Relaxed structures: R-3m Ca2PI(10-14) on Im-3 IrSb3(110)

3 cells of Ca2PI(10-14) on 2 of IrSb3(110), with [20-2-1] along [001]; the film is strained by +4.5% and +2.1% in the plane and −1.5% along its normal. The learned potential PET-MAD placed the film on the substrate, for up to three pairs of terminations. DFT then relaxed up to 6 Å on each side of the interface, with the rest of the substrate held and the rest of the film rigid, and the same atoms of each slab alone.

The interface (36 Ca, 18 I, 32 Ir, 18 P and 96 Sb atoms), relaxed in r2SCAN+rVV10:
200
Lattice="5.3639 7.5857 0 -10.7278 7.5857 0 0 0 56" pbc="T T F"
Ir -6.73 7.704 6.567
Ir 1.316 7.704 6.567
Sb -8.097 9.713 7.189
Sb -0.051 9.713 7.189
Sb -3.434 4.264 7.254
Sb -7.981 5.656 7.347
Sb 0.064 5.656 7.347
Sb -6.116 11.849 7.254
Sb -1.155 2.585 8.545
Sb -3.837 10.17 8.545
Sb -5.291 7.733 8.584
Sb 2.755 7.733 8.584
Sb -9.662 6.848 9.396
Sb -1.616 6.848 9.396
Ir 1.307 1.918 9.478
Sb -6.34 4.518 9.524
Sb 1.706 4.518 9.524
Ir -3.982 5.663 9.497
Ir -1.374 9.504 9.478
Ir -6.664 13.248 9.497
Sb -7.116 8.934 10.581
Sb 0.93 8.934 10.581
Sb -2.787 3.674 10.654
Sb -5.469 11.26 10.654
Sb 0.048 5.654 11.554
Sb -2.634 13.24 11.554
Sb 0.039 1.798 11.8
Sb 3.682 6.95 11.8
Sb -4.364 6.95 11.8
Sb -2.643 9.383 11.8
Ir -1.341 3.793 12.806
Ir -6.705 7.586 12.806
Ir 1.341 7.586 12.806
Ir -4.023 11.378 12.806
Sb -2.721 5.788 13.813
Sb -9.046 8.221 13.813
Sb -1 8.221 13.813
Sb -5.403 13.374 13.813
Sb -2.721 1.924 14.031
Sb -5.403 9.509 14.031
Sb 0.039 3.919 15.037
Sb -6.364 6.243 15.037
Sb 1.682 6.243 15.037
Sb -2.643 11.505 15.037
Sb -4.364 3.086 16.044
Sb -7.046 10.671 16.044
Sb -1 0.707 16.139
Ir 1.341 1.896 16.091
Ir -4.023 5.689 16.091
Ir 4.023 5.689 16.091
Sb -3.682 8.293 16.139
Ir -1.341 9.482 16.091
Sb -1.682 5.136 17.145
Sb -8.085 7.46 17.145
Sb -0.039 7.46 17.145
Sb -4.364 12.721 17.145
Sb -2.643 1.869 18.151
Sb -5.325 9.455 18.151
Sb 1 3.157 18.369
Sb -5.325 5.591 18.369
Sb 2.721 5.591 18.369
Sb -1.682 10.743 18.369
Ir -1.341 3.793 19.376
Ir -6.705 7.586 19.376
Ir 1.341 7.586 19.376
Ir -4.023 11.378 19.376
Sb -3.682 4.429 20.382
Sb -8.084 9.581 20.382
Sb -0.039 9.581 20.382
Sb -6.364 12.014 20.382
Sb -8.085 5.717 20.6
Sb -0.039 5.717 20.6
Sb -1 2.45 21.607
Sb -5.325 7.712 21.607
Sb 2.721 7.712 21.607
Sb -3.682 10.036 21.607
Sb -9.728 6.879 22.613
Sb -1.682 6.879 22.613
Ir 1.341 1.896 22.66
Sb -6.364 4.5 22.708
Sb 1.682 4.5 22.708
Ir -4.023 5.689 22.66
Ir 4.023 5.689 22.66
Ir -1.341 9.482 22.66
Sb -2.721 3.667 23.714
Sb -7.046 8.928 23.714
Sb 1 8.928 23.714
Sb -5.403 11.252 23.714
Sb -8.007 5.662 24.72
Sb 0.039 5.662 24.72
Sb 0.039 1.798 24.939
Sb 3.682 6.95 24.939
Sb -4.364 6.95 24.939
Sb -2.643 9.383 24.939
Ir -1.341 3.793 25.945
Ir -6.705 7.586 25.945
Ir 1.341 7.586 25.945
Ir -4.023 11.378 25.945
Sb -2.715 5.799 26.966
Sb -9.054 8.212 26.979
Sb -1.004 8.216 26.962
Sb -5.399 13.378 26.978
Sb 2.629 9.516 27.142
Sb -5.428 9.53 27.177
Sb 1.696 6.184 28.104
Sb 0.027 3.882 28.177
Sb -6.356 6.243 28.164
Sb -2.658 11.488 28.208
Sb -4.404 3.147 29.09
Ir -1.326 9.488 29.235
Sb -7.099 10.725 29.186
Sb -1.052 0.747 29.281
Ir 1.327 1.876 29.267
Ir -4.008 5.731 29.256
Ir 3.993 5.716 29.282
Sb -3.72 8.348 29.32
Sb 0.108 7.357 30.214
Sb -1.668 5.089 30.267
Sb -7.95 7.488 30.298
Sb -4.352 12.676 30.343
Sb -5.515 9.48 31.225
Sb 2.502 9.534 31.223
Sb -5.548 5.612 31.47
Sb 2.567 5.945 31.473
Sb 0.921 2.995 31.626
Sb -1.495 10.612 31.618
Ir -1.437 3.699 32.41
Ir -3.91 11.23 32.416
Ca -8.18 6.187 33.401
Ca -1.091 0.899 33.879
Ca -4.576 3.272 33.915
P -8.983 8.905 33.939
P -5.299 6.117 34.007
I -5.984 12.465 34.139
Ca -2.448 6.46 34.387
I 0.704 7.542 34.379
Ca -6.084 9.11 34.352
Ca 1.097 4.188 34.479
I -2.98 9.69 34.508
P -1.811 3.648 34.613
Ca -8.902 8.971 36.925
Ca -5.313 6.363 36.983
I 3.922 7.934 37.173
P -6.061 9.152 37.231
I 0.265 10.537 37.242
I -3.243 13.064 37.176
Ca -1.668 3.921 37.271
P 1.216 4.196 37.28
P -2.457 6.676 37.261
Ca -6.636 12.009 37.445
Ca 0.438 6.999 37.474
Ca -3.185 9.475 37.527
Ca 1.314 4.38 40.081
Ca -2.262 6.908 40.081
Ca -5.838 9.437 40.081
I -2.069 3.393 40.291
I -5.645 5.922 40.291
P 0.614 7.187 40.292
I -9.221 8.45 40.291
P -2.962 9.715 40.292
P -6.538 12.244 40.292
Ca 3.494 7.466 40.502
Ca -0.082 9.994 40.502
Ca -3.658 12.523 40.502
Ca 0.775 7.41 43.121
Ca -2.801 9.939 43.121
Ca -6.377 12.468 43.121
I 0.968 3.895 43.331
I -2.608 6.424 43.331
P 3.651 7.689 43.332
I -6.184 8.953 43.331
P 0.075 10.217 43.332
P -3.501 12.746 43.332
Ca -2.409 2.911 43.542
Ca -5.984 5.44 43.542
Ca -9.56 7.968 43.542
Ca 3.801 7.902 46.19
Ca 0.225 10.431 46.19
Ca -3.351 12.96 46.19
I 0.43 6.935 46.317
I -3.145 9.464 46.317
I -6.721 11.992 46.317
P -2.264 3.121 46.357
P -5.839 5.65 46.357
P -9.415 8.178 46.357
Ca 0.617 3.396 46.543
Ca -2.959 5.925 46.543
Ca -6.535 8.453 46.543
Ca -2.078 3.384 49.164
Ca -5.654 5.912 49.164
Ca -9.23 8.441 49.164
P 0.801 3.663 49.36
P -2.775 6.191 49.36
Ca 0.032 6.365 49.417
P -6.351 8.72 49.36
Ca -3.544 8.893 49.417
Ca -7.12 11.422 49.417
I 3.433 7.392 49.478
I -0.143 9.92 49.478
I -3.719 12.449 49.478

The strained slab of R-3m Ca2PI(10-14) alone (36 Ca, 18 I and 18 P atoms), relaxed in r2SCAN+rVV10:
72
Lattice="5.3639 7.5857 0 -10.7278 7.5857 0 0 0 28.8" pbc="T T F"
I 0.775 7.514 6.734
I -2.798 10.046 6.732
I -6.385 12.56 6.733
Ca -1.178 0.946 6.797
Ca -4.752 3.475 6.795
Ca -8.325 6.001 6.796
P -1.948 3.65 6.853
P -5.524 6.18 6.852
P -9.101 8.703 6.853
Ca 0.935 3.927 7.048
Ca -2.642 6.457 7.048
Ca -6.222 8.988 7.05
Ca -1.755 3.914 9.669
Ca -5.33 6.442 9.67
Ca -8.911 8.971 9.67
P 1.118 4.191 9.856
P -2.458 6.721 9.856
I 3.781 7.969 9.897
P -6.035 9.247 9.858
I 0.205 10.496 9.896
I -3.379 13.015 9.895
Ca 0.419 6.995 10.023
Ca -3.158 9.525 10.023
Ca -6.731 12.049 10.023
Ca 1.268 4.398 12.671
Ca -2.308 6.927 12.671
Ca -5.884 9.455 12.671
I -2.115 3.412 12.881
I -5.691 5.94 12.881
P 0.568 7.205 12.882
I -9.267 8.469 12.881
P -3.008 9.734 12.882
P -6.584 12.262 12.882
Ca 3.449 7.484 13.092
Ca -0.128 10.013 13.092
Ca -3.703 12.542 13.092
Ca 0.729 7.429 15.711
Ca -2.847 9.958 15.711
Ca -6.423 12.486 15.711
I 0.923 3.914 15.921
I -2.653 6.443 15.921
P 3.605 7.707 15.922
I -6.229 8.971 15.921
P 0.029 10.236 15.922
P -3.546 12.764 15.922
Ca -2.454 2.93 16.132
Ca -6.03 5.458 16.132
Ca -9.606 7.987 16.132
Ca 3.755 7.921 18.78
Ca 0.179 10.45 18.78
Ca -3.397 12.978 18.78
P -2.309 3.14 18.947
P -5.885 5.668 18.947
I 0.385 6.954 18.907
P -9.461 8.197 18.947
I -3.191 9.482 18.907
I -6.767 12.011 18.907
Ca 0.571 3.414 19.133
Ca -3.005 5.943 19.133
Ca -6.581 8.472 19.133
Ca -2.124 3.402 21.754
Ca -5.7 5.931 21.754
Ca -9.275 8.459 21.754
P 0.755 3.681 21.95
P -2.821 6.21 21.95
P -6.397 8.739 21.95
Ca -0.014 6.383 22.007
Ca -3.59 8.912 22.007
Ca -7.166 11.441 22.007
I 3.387 7.41 22.068
I -0.189 9.939 22.068
I -3.765 12.467 22.068
